Relaxed crystal structures

BaAu11Sn (C2/m), relaxed in r2SCAN:
{"group": "C2/m", "cell": {"a": 5.596, "b": 12.971, "c": 7.564, "beta": 106.28}, "sites": [["Ba", "2a", 0, 0, 0], ["Au", "2c", 0, 0, 0.5], ["Au", "4e", 0.25, 0.25, 0], ["Au", "8j", 0.0783, 0.391, 0.2147], ["Au", "8j", 0.1214, 0.1851, 0.3485], ["Sn", "2d", 0, 0.5, 0.5]]}

Ba2AuSn16 (Fd-3m), relaxed in r2SCAN:
{"group": "Fd-3m", "origin": 2, "cell": {"a": 17.744}, "sites": [["Ba", "16c", 0, 0, 0], ["Au", "8a", 0.125, 0.125, 0.125], ["Sn", "32e", 0.2118, 0.2118, 0.2118], ["Sn", "96g", 0.1831, 0.1831, 0.369]]}

Ba2Sn17 (Fd-3m), relaxed in r2SCAN:
{"group": "Fd-3m", "origin": 2, "cell": {"a": 18.081}, "sites": [["Ba", "16c", 0, 0, 0], ["Sn", "8a", 0.125, 0.125, 0.125], ["Sn", "32e", 0.2175, 0.2175, 0.2175], ["Sn", "96g", 0.1818, 0.1818, 0.3699]]}

BaAu12 (Fm-3c), relaxed in r2SCAN:
{"group": "Fm-3c", "cell": {"a": 12.959}, "sites": [["Ba", "8a", 0.25, 0.25, 0.25], ["Au", "96i", 0, 0.1768, 0.1164]]}

Ba3AuSn33 (R3m), relaxed in r2SCAN:
{"group": "R3m", "cell": {"a": 12.588, "c": 30.981}, "sites": [["Ba", "9b", 0.8471, 0.1529, 0.166], ["Au", "3a", 0, 0, 0.132], ["Sn", "3a", 0, 0, 0.8765], ["Sn", "3a", 0, 0, 0.2187], ["Sn", "3a", 0, 0, 0.7843], ["Sn", "9b", 0.1132, 0.8868, 0.0966], ["Sn", "9b", 0.1262, 0.8738, 0.2473], ["Sn", "9b", 0.2002, 0.7998, 0.1681], ["Sn", "18c", 0.7223, 0.0471, 0.0458], ["Sn", "9b", 0.8768, 0.1232, 0.9077], ["Sn", "9b", 0.8739, 0.1261, 0.7571], ["Sn", "9b", 0.7978, 0.2022, 0.8335], ["Sn", "18c", 0.2781, 0.9512, 0.9592]]}

Ba2AuSn16 (C2/m), relaxed in r2SCAN:
{"group": "C2/m", "cell": {"a": 21.897, "b": 12.421, "c": 12.652, "beta": 125.83}, "sites": [["Ba", "2a", 0, 0, 0], ["Ba", "2c", 0, 0, 0.5], ["Ba", "4f", 0.25, 0.25, 0.5], ["Au", "4i", 0.3617, 0, 0.7226], ["Sn", "4i", 0.1223, 0, 0.3732], ["Sn", "4i", 0.2217, 0, 0.6559], ["Sn", "4i", 0.2182, 0, 0.2835], ["Sn", "8j", 0.0301, 0.1901, 0.2766], ["Sn", "8j", 0.1824, 0.1896, 0.7341], ["Sn", "4i", 0.3708, 0, 0.5228], ["Sn", "8j", 0.0675, 0.3067, 0.506], ["Sn", "8j", 0.8764, 0.1165, 0.1259], ["Sn", "8j", 0.1769, 0.1928, 0.1296], ["Sn", "8j", 0.0675, 0.3246, 0.1327]]}

Ba2Au2Sn15 (C2/m), relaxed in r2SCAN:
{"group": "C2/m", "cell": {"a": 21.805, "b": 12.357, "c": 12.678, "beta": 127.85}, "sites": [["Ba", "2a", 0, 0, 0], ["Ba", "2c", 0, 0, 0.5], ["Ba", "4f", 0.25, 0.25, 0.5], ["Au", "4i", 0.3547, 0, 0.7063], ["Au", "4i", 0.1341, 0, 0.3825], ["Sn", "4i", 0.2145, 0, 0.65], ["Sn", "4i", 0.2127, 0, 0.2792], ["Sn", "8j", 0.0436, 0.1795, 0.2926], ["Sn", "8j", 0.1831, 0.1883, 0.7435], ["Sn", "4i", 0.3706, 0, 0.5119], ["Sn", "8j", 0.0673, 0.3053, 0.5071], ["Sn", "8j", 0.8832, 0.1171, 0.1331], ["Sn", "8j", 0.176, 0.1923, 0.1247], ["Sn", "8j", 0.0693, 0.3246, 0.1381]]}

Ba2AuSn16 (R-3m), relaxed in r2SCAN:
{"group": "R-3m", "cell": {"a": 12.476, "c": 31.062}, "sites": [["Ba", "3a", 0, 0, 0], ["Ba", "9d", 0.5, 0, 0.5], ["Sn", "6c", 0, 0, 0.123], ["Au", "6c", 0, 0, 0.2084], ["Sn", "18h", 0.1262, 0.8738, 0.0935], ["Sn", "18h", 0.1131, 0.8869, 0.2423], ["Sn", "18h", 0.2014, 0.7986, 0.1714], ["Sn", "36i", 0.717, 0.0496, 0.043]]}

Ba4Au3Sn31 (R3m), relaxed in r2SCAN:
{"group": "R3m", "cell": {"a": 12.316, "c": 31.117}, "sites": [["Ba", "3a", 0, 0, 0], ["Ba", "9b", 0.8384, 0.1616, 0.1657], ["Sn", "3a", 0, 0, 0.1213], ["Sn", "3a", 0, 0, 0.8747], ["Sn", "3a", 0, 0, 0.2172], ["Sn", "3a", 0, 0, 0.7817], ["Sn", "9b", 0.1297, 0.8703, 0.094], ["Sn", "9b", 0.1332, 0.8668, 0.2379], ["Au", "9b", 0.1986, 0.8014, 0.1653], ["Sn", "18c", 0.7181, 0.0495, 0.0414], ["Sn", "9b", 0.8723, 0.1277, 0.9037], ["Sn", "9b", 0.869, 0.131, 0.7591], ["Sn", "9b", 0.7817, 0.2183, 0.8323], ["Sn", "18c", 0.2826, 0.9502, 0.9563]]}

Ba4Au2Sn21 (Fmm2), relaxed in r2SCAN:
{"group": "Fmm2", "cell": {"a": 17.04, "b": 17.395, "c": 12.075}, "sites": [["Ba", "8d", 0.1941, 0, 0.195], ["Ba", "8c", 0, 0.1618, 0.8344], ["Au", "8d", 0.3683, 0, 0.3962], ["Sn", "8c", 0, 0.3669, 0.6644], ["Sn", "4a", 0, 0, 0.0225], ["Sn", "8d", 0.4128, 0, 0.1829], ["Sn", "8c", 0, 0.4165, 0.8872], ["Sn", "16e", 0.2858, 0.1262, 0.4421], ["Sn", "16e", 0.1378, 0.2804, 0.6149], ["Sn", "16e", 0.3718, 0.1237, 0.0314], ["Sn", "8b", 0.25, 0.25, 0.2903]]}

Ba3AuSn22 (R3m), relaxed in r2SCAN:
{"group": "R3m", "cell": {"a": 17.241, "c": 10.691}, "sites": [["Ba", "9b", 0.1152, 0.8848, 0.865], ["Au", "3a", 0, 0, 0.7687], ["Sn", "3a", 0, 0, 0.0187], ["Sn", "9b", 0.2435, 0.7565, 0.7799], ["Sn", "9b", 0.9163, 0.0837, 0.6778], ["Sn", "9b", 0.1872, 0.8128, 0.562], ["Sn", "18c", 0.5358, 0.6332, 0.931], ["Sn", "18c", -0.0031, 0.751, 0.5274]]}

Ba4Au3Sn20 (R3m), relaxed in r2SCAN:
{"group": "R3m", "cell": {"a": 16.9, "c": 10.547}, "sites": [["Ba", "3a", 0, 0, 0.335], ["Ba", "9b", 0.1224, 0.8776, 0.9104], ["Au", "9b", 0.2457, 0.7543, 0.7563], ["Sn", "3a", 0, 0, 0.7281], ["Sn", "3a", 0, 0, 0.0021], ["Sn", "9b", 0.9074, 0.0926, 0.6496], ["Sn", "9b", 0.1903, 0.8097, 0.5574], ["Sn", "18c", 0.5358, 0.6399, 0.9012], ["Sn", "18c", 0.0022, 0.7474, 0.4983]]}
